Relaxed structures from a DFT study of these cases:
- N in place of one Ni atom 0.7 Å below the Si-terminated NiSi2(111) surface
- N in place of one Ni atom 3.8 Å below the Si-terminated NiSi2(111) surface

They can include metastable forms, forms that only their symmetry keeps from distorting, and reference structures, such as a clean host or a free molecule. Many lattices were held, and may come from another functional. Learned potentials proposed many of the starting structures, and made any amorphous part.

A slab (1 N, 15 Ni and 32 Si atoms), relaxed in rev-vdW-DF2 with the first 16 atoms held:
48
Lattice="7.6835 0 0 -3.8417 6.6541 0 0 0 24.5" pbc="T T F"
Si 0 2.218 5.5
Si 3.842 2.218 5.5
Si -1.921 5.545 5.5
Si 1.921 5.545 5.5
Ni 1.921 1.109 6.284
Ni 5.763 1.109 6.284
Ni 0 4.436 6.284
Ni 3.842 4.436 6.284
Si 0 0 7.068
Si 3.842 0 7.068
Si -1.921 3.327 7.068
Si 1.921 3.327 7.068
Si 1.921 1.109 8.637
Si 5.763 1.109 8.637
Si 0 4.436 8.637
Si 3.842 4.436 8.637
Ni 0 0 9.431
Ni -1.911 3.326 9.413
Ni 1.916 3.336 9.413
Ni -0.006 6.646 9.413
Si 0.008 2.217 10.25
Si 3.842 2.218 10.201
Si 1.917 5.552 10.249
Si -1.925 5.538 10.25
Si 0.002 0 11.819
Si -1.901 3.321 11.785
Si 1.916 3.346 11.785
Si -0.013 6.64 11.785
Ni 3.842 2.218 12.486
Ni 0.029 2.215 12.599
Ni -1.935 5.521 12.6
Ni 1.91 5.57 12.598
Si 1.998 1.087 13.402
Si 5.744 1.187 13.402
Si 3.785 4.38 13.402
Si 0.001 4.436 13.51
Si 0.227 2.16 14.939
Si -2.087 5.376 14.94
Si 1.857 5.772 14.938
Si 3.842 2.218 14.986
Ni 2.055 0.851 15.699
Ni 5.919 1.355 15.699
Ni 3.548 4.448 15.698
Si -1.44 3.563 16.418
Si 1.478 3.622 16.418
Si -0.035 6.12 16.416
Si 0 -0.001 16.487
N 0.002 4.436 17.13

A slab (1 N, 15 Ni and 32 Si atoms), relaxed in rev-vdW-DF2 with the first 16 atoms held:
48
Lattice="7.6835 0 0 -3.8417 6.6541 0 0 0 24.5" pbc="T T F"
Si 0 2.218 5.5
Si 3.842 2.218 5.5
Si -1.921 5.545 5.5
Si 1.921 5.545 5.5
Ni 1.921 1.109 6.284
Ni 5.763 1.109 6.284
Ni 0 4.436 6.284
Ni 3.842 4.436 6.284
Si 0 0 7.068
Si 3.842 0 7.068
Si -1.921 3.327 7.068
Si 1.921 3.327 7.068
Si 1.921 1.109 8.637
Si 5.763 1.109 8.637
Si 0 4.436 8.637
Si 3.842 4.436 8.637
Ni 7.654 0.011 9.411
Ni -1.904 3.319 9.433
Ni 1.928 3.332 9.42
Ni 0.004 6.65 9.425
Si 3.857 2.212 10.219
Si -1.943 5.554 10.16
Si 0.022 2.219 10.257
Si 1.909 5.537 10.27
Si 7.612 0.009 11.773
Si -1.87 3.32 11.802
Si 1.971 3.306 11.776
Si -0.006 6.621 11.792
Ni -2.013 5.57 12.435
Ni 0.085 2.21 12.646
Ni 3.912 2.19 12.555
Ni 1.862 5.495 12.684
Si -0.059 4.399 13.341
Si 2.057 1.087 13.365
Si 5.822 1.104 13.362
Si 3.811 4.372 13.365
Si -2.225 5.695 14.723
Si 0.45 2.195 15.023
Si 4.05 2.207 15.016
N -0.802 4.64 14.978
Si 2.071 5.719 15.08
Ni 6.15 1.351 15.581
Ni 2.295 0.926 15.728
Ni 3.865 4.455 15.694
Si -1.663 3.53 16.242
Si -0.037 5.826 16.245
Si 2.068 3.236 16.413
Si 0.172 0.048 16.532

A slab (1 N, 15 Ni and 32 Si atoms), relaxed in rev-vdW-DF2 with the first 16 atoms held:
48
Lattice="7.6835 0 0 -3.8417 6.6541 0 0 0 24.5" pbc="T T F"
Si 0 2.218 5.5
Si 3.842 2.218 5.5
Si -1.921 5.545 5.5
Si 1.921 5.545 5.5
Ni 1.921 1.109 6.284
Ni 5.763 1.109 6.284
Ni 0 4.436 6.284
Ni 3.842 4.436 6.284
Si 0 0 7.068
Si 3.842 0 7.068
Si -1.921 3.327 7.068
Si 1.921 3.327 7.068
Si 1.921 1.109 8.637
Si 5.763 1.109 8.637
Si 0 4.436 8.637
Si 3.842 4.436 8.637
Ni 7.641 0.001 9.349
Ni -1.914 3.317 9.435
Ni 1.912 3.331 9.413
Ni 3.817 0 9.469
Si 1.943 5.517 10.243
Si 0.031 2.171 10.255
Si 3.843 2.294 10.259
Si -1.956 5.517 10.263
Si 4.238 0.29 11.719
Si -3.675 6.448 11.734
Si 1.994 3.273 11.834
Si -1.578 3.395 11.851
Ni 0.234 1.899 12.541
Ni 4.126 2.482 12.603
Ni 2.006 5.477 12.581
N -0.845 6.432 12.812
Si -0.25 4.835 13.278
Si 5.907 1.119 13.356
Si 2.137 1.149 13.452
Si 3.996 4.583 13.463
Si -0.06 2.166 14.895
Si 1.813 5.458 14.926
Si 3.765 2.209 14.981
Si -2.192 5.447 15.138
Ni -0.197 4.393 15.528
Ni 1.805 1.019 15.708
Ni 5.677 1.047 15.659
Ni 3.621 4.334 15.891
Si 5.644 3.244 16.449
Si 1.689 3.259 16.415
Si -0.078 6.596 16.354
Si 3.69 6.619 16.476

A slab (1 N, 15 Ni and 32 Si atoms), relaxed in rev-vdW-DF2 with the first 16 atoms held:
48
Lattice="7.6835 0 0 -3.8417 6.6541 0 0 0 24.5" pbc="T T F"
Si 0 2.218 5.5
Si 3.842 2.218 5.5
Si -1.921 5.545 5.5
Si 1.921 5.545 5.5
Ni 1.921 1.109 6.284
Ni 5.763 1.109 6.284
Ni 0 4.436 6.284
Ni 3.842 4.436 6.284
Si 0 0 7.068
Si 3.842 0 7.068
Si -1.921 3.327 7.068
Si 1.921 3.327 7.068
Si 1.921 1.109 8.637
Si 5.763 1.109 8.637
Si 0 4.436 8.637
Si 3.842 4.436 8.637
Ni 3.902 0.038 9.354
Ni 1.906 3.301 9.432
Ni 3.851 6.624 9.412
Ni -1.932 3.375 9.502
Si -1.851 5.63 10.123
Si -0.074 2.156 10.283
Si 3.833 2.191 10.291
Si 1.844 5.495 10.252
Si 3.619 6.392 11.711
Si -0.31 6.5 11.741
Si 1.729 3.111 11.785
Si 5.426 3.608 11.855
N 4.319 4.91 12.305
Ni 0.05 1.762 12.615
Ni 3.719 2.007 12.625
Ni 1.441 5.33 12.574
Si -0.345 4.052 13.24
Si 5.662 0.926 13.314
Si 3.257 4.144 13.446
Si 1.884 0.765 13.454
Si -0.084 2.128 14.935
Si 1.738 5.533 14.93
Si 3.706 2.14 14.987
Si -2.036 5.595 15.007
Ni -0.165 4.393 15.557
Ni 3.71 4.436 15.633
Ni 5.648 1.061 15.678
Ni 1.812 1.135 15.882
Si 5.624 3.277 16.318
Si 1.755 3.353 16.414
Si 3.709 6.615 16.426
Si -0.125 6.578 16.464
